Relaxed surfaces of KSnSb (P63mc)

Miller indices refer to the conventional cell with roughly a = 4.3 Å, c = 13.1 Å. A slab's termination, or an adsorbate's site, needn't be the most stable one. Unless it was free, the lattice is the bulk crystal's, which may come from another functional.

A (0001) slab (4 K, 4 Sb and 4 Sn atoms), relaxed in r2SCAN+rVV10 with the first 2 atoms held:
12
Lattice="4.3808 0 0 0 7.5878 0 0 0 28.5351" pbc="T T F"
K 2.19 1.265 14.268
K 0 5.059 14.268
K 2.19 6.413 8.101
Sn 2.19 3.745 10.286
Sn 0 0.035 10.434
Sb 0 2.562 11.776
Sb 2.19 6.284 11.792
Sn 0 7.553 16.832
Sn 2.19 3.849 16.882
Sb 2.19 1.24 18.208
Sb 0 5.112 18.342
K 0 2.472 20.362

A (10-10) slab (8 K, 8 Sb and 8 Sn atoms), relaxed in r2SCAN+rVV10:
24
Lattice="4.3808 0 0 0 12.9751 0 0 0 30.7355" pbc="T T F"
Sn 0 2.452 8.611
Sb 2.19 4.255 8.876
K 2.19 12.583 8.897
K 0 6.775 10.077
Sb 0 10.351 10.234
Sn 2.19 2.691 11.412
Sn 2.19 9.229 11.676
Sb 0 4.167 12.679
K 0 12.913 12.685
K 2.19 6.639 14.087
Sb 2.19 10.593 14.27
Sn 0 2.711 15.179
Sn 0 9.198 15.557
Sb 2.19 4.105 16.465
K 2.19 0.151 16.649
K 0 6.425 18.051
Sb 0 10.655 18.057
Sn 2.19 2.741 19.06
Sn 2.19 9.179 19.323
Sb 0 3.863 20.502
K 0 0.287 20.659
K 2.19 6.096 21.838
Sb 2.19 10.742 21.86
Sn 0 8.94 22.124

A (0001) slab (2 K, 2 Sb and 2 Sn atoms), relaxed in r2SCAN+rVV10 with the first 3 atoms held:
6
Lattice="4.3808 0 0 -2.1904 3.7939 0 0 0 25.9284" pbc="T T F"
K 0 2.529 11.661
Sn 0 0 14.268
Sb 0 2.529 15.692
Sn 0 0 7.952
Sb 2.19 1.265 9.353
K 2.19 1.265 18.042

A (10-12) slab (10 K, 10 Sb and 10 Sn atoms), relaxed in r2SCAN+rVV10 with the first 13 atoms held:
30
Lattice="4.3808 0 0 0 15.0309 0 0 0 31.935" pbc="T T F"
Sb 0 0.925 12.866
Sb 0 7.802 13.957
K 2.19 10.561 14.106
Sn 2.19 5.934 14.33
Sn 0 13.45 14.33
K 2.19 2.407 15.197
Sb 2.19 14.041 16.141
Sb 2.19 5.887 17.232
K 0 8.646 17.381
Sn 0 4.019 17.605
Sn 2.19 11.535 17.605
K 0 0.492 18.472
Sb 0 12.125 19.415
Sn 0 3.721 8.114
K 2.19 6.703 8.621
Sb 2.19 2.746 9.553
Sb 2.19 9.776 10.507
K 0 12.429 10.62
Sn 2.19 0.274 11.075
Sn 0 8.037 11.07
K 0 4.439 11.938
K 2.19 6.764 20.433
Sb 0 4.09 20.486
Sn 0 9.518 20.855
Sn 2.19 2.238 21.064
K 2.19 13.044 22.087
Sb 2.19 9.529 22.739
Sn 0 1.316 23.637
K 0 6.551 23.673
Sb 2.19 3.171 23.88
